Relaxed structures: InAs/InAs0.75Sb0.25 on In0.75Al0.25As(001)

Each layer is strained to the substrate's lattice, and an alloy is one quasirandom cell.

Bulk InAs0.75Sb0.25, strained in its (001) plane (12 As, 16 In and 4 Sb atoms), relaxed in r2SCAN+rVV10:
32
Lattice="8.4584 0 0 0 8.4584 0 0 0 12.8602" pbc="T T T"
In 0.094 4.217 0.72
In 4.126 4.23 0.738
In 0.016 0.013 0.816
In 4.215 0 0.835
As 2.103 0.021 2.388
As 6.359 0.032 2.389
As 2.098 4.203 2.38
Sb 6.352 4.212 2.383
In 2.048 6.339 3.879
In 2.114 2.113 3.973
In 6.444 6.438 4.01
In 6.341 2.038 4.103
As 0.048 2.101 5.597
As 4.177 2.098 5.604
As 0.067 6.356 5.59
Sb 4.195 6.353 5.603
In 0.08 4.23 7.149
In 4.144 4.137 7.248
In 0.096 8.457 7.165
In 4.129 0.085 7.267
As 2.083 0.013 8.862
Sb 6.368 0.012 8.871
As 2.086 4.216 8.86
Sb 6.367 4.215 8.876
In 2.099 2.102 10.432
In 2.111 6.356 10.414
In 6.353 2.112 10.65
In 6.339 6.344 10.629
As 0.063 2.089 12.083
As 4.164 2.09 12.082
As 0.06 6.368 12.083
As 4.162 6.369 12.083

A superlattice of the two layers (42 As, 48 In and 6 Sb atoms), relaxed in r2SCAN:
96
Lattice="8.4584 0 0 0 8.4584 0 0 0 37.9097" pbc="T T T"
In 0.023 0.002 0.744
In 8.454 4.227 0.704
In 4.207 0.079 0.845
In 4.237 4.14 0.803
As 6.371 0.016 2.319
As 2.089 4.211 2.307
As 6.373 4.209 2.316
As 2.086 0.018 2.362
In 2.089 2.13 3.905
In 6.373 2.113 3.892
In 2.113 6.328 3.866
In 6.346 6.342 3.854
As 4.234 2.117 5.418
As 4.233 6.34 5.412
As 8.455 6.339 5.421
As 8.457 2.117 5.472
In 4.232 4.229 6.974
In 8.457 4.242 6.996
In 0.001 8.444 6.991
In 4.23 8.457 6.97
As 2.121 4.232 8.534
As 6.338 4.232 8.534
As 2.121 8.455 8.534
As 6.339 8.455 8.535
In 2.116 2.115 10.085
In 6.343 2.117 10.083
In 2.118 6.342 10.089
In 6.342 6.341 10.087
As 4.231 2.12 11.639
As 8.457 2.121 11.638
As 4.231 6.338 11.637
As 8.457 6.338 11.638
In 8.447 -0.001 13.18
In 0.004 4.23 13.203
In 4.226 4.232 13.199
In 4.241 8.455 13.175
As 2.118 8.453 14.705
As 6.34 8.452 14.744
As 2.119 4.236 14.762
As 6.341 4.235 14.753
In 2.132 2.086 16.27
In 6.33 2.113 16.292
In 6.343 6.346 16.315
In 2.114 6.374 16.293
As 0.011 2.085 17.801
As 4.221 2.088 17.857
As 0.009 6.372 17.86
As 4.219 6.373 17.863
In 0.065 4.2 19.325
In 8.444 0.03 19.429
In 4.156 4.23 19.367
In 4.244 0.003 19.468
As 2.097 0.026 20.98
As 6.364 0.039 21.041
As 2.091 4.197 20.966
Sb 6.36 4.21 21.032
In 2.047 6.338 22.471
In 2.111 2.113 22.576
In 6.452 6.44 22.646
In 6.342 2.04 22.749
As 0.058 2.103 24.222
As 4.166 2.098 24.224
As 0.083 6.356 24.208
Sb 4.186 6.352 24.212
In 0.084 4.232 25.771
In 0.098 8.455 25.786
In 4.124 0.081 25.882
In 4.141 4.14 25.865
As 2.084 0.012 27.483
Sb 6.365 0.011 27.49
As 2.088 4.219 27.479
Sb 6.366 4.218 27.494
In 2.103 2.104 29.046
In 2.11 6.356 29.034
In 6.354 2.113 29.27
In 6.339 6.345 29.254
As 0.071 2.092 30.698
As 4.16 2.094 30.702
As 0.064 6.366 30.705
As 4.156 6.367 30.704
In 0.106 4.215 32.203
In 4.112 4.231 32.224
In 0.03 0.016 32.292
In 4.199 0.001 32.311
As 6.357 0.035 33.835
Sb 6.351 4.213 33.842
As 2.101 0.021 33.891
As 2.096 4.202 33.888
In 2.04 6.34 35.395
In 6.338 2.033 35.546
In 2.113 2.11 35.49
In 6.442 6.445 35.452
As 0.011 2.095 37.073
As 4.212 2.09 37.085
As 0.026 6.363 37.073
Sb 4.224 6.359 37.078
